Relaxed structures from a DFT study of SiH2 adsorbed on Ru(0001)

They can include metastable forms and reference structures, such as a clean host or a free molecule. Learned potentials proposed many of the starting structures, and made any amorphous part.

A slab (H2Ru64Si), relaxed in rev-vdW-DF2 with the first 32 atoms held:
67
Lattice="10.8425 0 0 -5.4212 9.3898 0 0 0 22.5" pbc="T T F"
Ru 0 1.565 6
Ru 2.711 1.565 6
Ru 5.421 1.565 6
Ru 8.132 1.565 6
Ru -1.355 3.912 6
Ru 1.355 3.912 6
Ru 4.066 3.912 6
Ru 6.777 3.912 6
Ru -2.711 6.26 6
Ru 0 6.26 6
Ru 2.711 6.26 6
Ru 5.421 6.26 6
Ru -4.066 8.607 6
Ru -1.355 8.607 6
Ru 1.355 8.607 6
Ru 4.066 8.607 6
Ru 1.355 0.783 8.138
Ru 4.066 0.783 8.138
Ru 6.777 0.783 8.138
Ru 9.487 0.783 8.138
Ru 0 3.13 8.138
Ru 2.711 3.13 8.138
Ru 5.421 3.13 8.138
Ru 8.132 3.13 8.138
Ru -1.355 5.477 8.138
Ru 1.355 5.477 8.138
Ru 4.066 5.477 8.138
Ru 6.777 5.477 8.138
Ru -2.711 7.825 8.138
Ru 0 7.825 8.138
Ru 2.711 7.825 8.138
Ru 5.421 7.825 8.138
Ru 2.717 1.547 10.257
Ru 0.012 1.564 10.255
Ru 5.424 1.568 10.257
Ru 8.14 1.563 10.271
Ru -1.355 3.912 10.277
Ru 1.356 3.913 10.268
Ru 4.078 3.912 10.268
Ru 6.787 3.911 10.276
Ru -2.703 6.248 10.275
Ru 0.011 6.253 10.278
Ru 2.717 6.254 10.267
Ru 5.424 6.255 10.277
Ru -4.056 8.601 10.26
Ru -1.356 8.601 10.261
Ru 1.361 8.607 10.267
Ru 4.073 8.607 10.267
Ru 6.771 0.783 12.332
Ru 9.501 0.785 12.333
Ru -0.023 3.135 12.33
Ru 5.454 3.137 12.332
Ru 8.134 3.119 12.332
Ru -1.344 5.479 12.334
Ru 1.345 5.495 12.333
Ru 4.084 5.498 12.333
Ru 6.774 5.477 12.333
Ru -2.708 7.808 12.333
Ru 0 7.834 12.33
Ru 2.712 7.826 12.328
Ru 5.425 7.833 12.331
Ru 1.282 0.743 12.383
Ru 4.146 0.744 12.377
Ru 2.714 3.209 12.403
Si 2.717 1.543 14.101
H 2.708 3.418 14.075
H 2.72 1.543 15.598

A slab (H2Ru64Si), relaxed in rev-vdW-DF2 with the first 32 atoms held:
67
Lattice="10.8425 0 0 -5.4212 9.3898 0 0 0 22.5" pbc="T T F"
Ru 0 1.565 6
Ru 2.711 1.565 6
Ru 5.421 1.565 6
Ru 8.132 1.565 6
Ru -1.355 3.912 6
Ru 1.355 3.912 6
Ru 4.066 3.912 6
Ru 6.777 3.912 6
Ru -2.711 6.26 6
Ru 0 6.26 6
Ru 2.711 6.26 6
Ru 5.421 6.26 6
Ru -4.066 8.607 6
Ru -1.355 8.607 6
Ru 1.355 8.607 6
Ru 4.066 8.607 6
Ru 1.355 0.783 8.138
Ru 4.066 0.783 8.138
Ru 6.777 0.783 8.138
Ru 9.487 0.783 8.138
Ru 0 3.13 8.138
Ru 2.711 3.13 8.138
Ru 5.421 3.13 8.138
Ru 8.132 3.13 8.138
Ru -1.355 5.477 8.138
Ru 1.355 5.477 8.138
Ru 4.066 5.477 8.138
Ru 6.777 5.477 8.138
Ru -2.711 7.825 8.138
Ru 0 7.825 8.138
Ru 2.711 7.825 8.138
Ru 5.421 7.825 8.138
Ru 5.435 1.571 10.236
Ru -2.709 6.245 10.236
Ru -0.008 1.569 10.253
Ru 2.724 1.567 10.262
Ru 8.141 1.557 10.278
Ru -1.344 3.908 10.278
Ru 1.363 3.906 10.271
Ru 4.07 3.905 10.276
Ru 6.783 3.909 10.271
Ru 0.003 6.256 10.271
Ru 2.713 6.259 10.268
Ru 5.43 6.26 10.276
Ru -4.061 8.595 10.262
Ru -1.35 8.604 10.264
Ru 1.36 8.606 10.271
Ru 4.075 8.604 10.271
Ru 6.772 0.776 12.326
Ru 9.464 0.781 12.33
Ru 5.423 3.133 12.331
Ru 8.136 3.128 12.332
Ru -0.01 3.151 12.33
Ru 2.723 3.161 12.342
Ru -1.352 5.484 12.326
Ru 1.352 5.475 12.333
Ru 4.062 5.48 12.328
Ru 6.775 5.475 12.331
Ru 0.012 7.818 12.338
Ru 2.711 7.829 12.333
Ru 5.4 7.798 12.341
Ru 1.319 0.803 12.395
Ru 4.098 0.796 12.368
Ru -2.707 7.791 12.368
H 1.177 0.886 14.091
Si -2.675 9.37 14.148
H -2.675 9.371 15.644
